Relaxed surfaces of NiAsO3 (P-31m)

Miller indices refer to the conventional cell with roughly a = 5.0 Å, c = 5.8 Å. A slab's termination, or an adsorbate's site, needn't be the most stable one. Unless it was free, the lattice is the bulk crystal's, which may come from another functional.

A (10-10) slab (12 As, 12 Ni and 36 O atoms), relaxed in r2SCAN+U:
60
Lattice="7.6694 0 0 1.173 7.5792 0 0 0 25.5066" pbc="T T F"
O 5.737 0.372 7.028
O 6.357 3.413 7.028
O 2.489 4.162 7.028
O 3.109 7.203 7.028
Ni 4.423 3.788 7.164
Ni 1.175 7.578 7.164
As 4.834 0.717 8.402
O 0.279 1.499 8.41
O 4.145 2.287 8.41
As 7.26 3.069 8.402
As 1.586 4.507 8.402
O 4.7 5.288 8.41
O 8.566 6.077 8.41
As 4.012 6.859 8.402
O 5.698 0.483 9.85
O 6.396 3.305 9.85
O 2.449 4.272 9.85
O 3.148 7.094 9.85
Ni 4.423 3.788 9.889
Ni 1.174 7.578 9.889
O 0.368 1.39 11.35
Ni 6.045 1.895 11.309
O 4.054 2.398 11.35
O 4.789 5.18 11.35
Ni 2.797 5.684 11.309
O 8.475 6.188 11.35
O 5.724 0.462 12.753
As 1.277 1.097 12.753
As 3.144 2.693 12.753
O 6.366 3.327 12.753
O 2.476 4.252 12.753
As 5.698 4.887 12.753
As 7.565 6.482 12.753
O 3.118 7.117 12.753
O 0.368 1.392 14.157
Ni 6.045 1.895 14.198
O 4.054 2.4 14.157
O 4.789 5.181 14.157
Ni 2.797 5.684 14.198
O 8.475 6.189 14.157
Ni 7.668 0.001 15.618
Ni 4.42 3.791 15.618
O 5.695 0.485 15.657
O 6.393 3.307 15.657
O 2.446 4.274 15.657
O 3.145 7.096 15.657
As 4.831 0.72 17.104
O 0.276 1.502 17.097
O 4.143 2.291 17.096
As 7.257 3.073 17.105
As 1.582 4.51 17.104
O 4.697 5.292 17.097
O 8.564 6.081 17.096
As 4.009 6.862 17.105
Ni 7.667 0.002 18.343
Ni 4.419 3.791 18.343
O 5.733 0.377 18.479
O 6.354 3.418 18.479
O 2.485 4.166 18.479
O 3.105 7.207 18.479
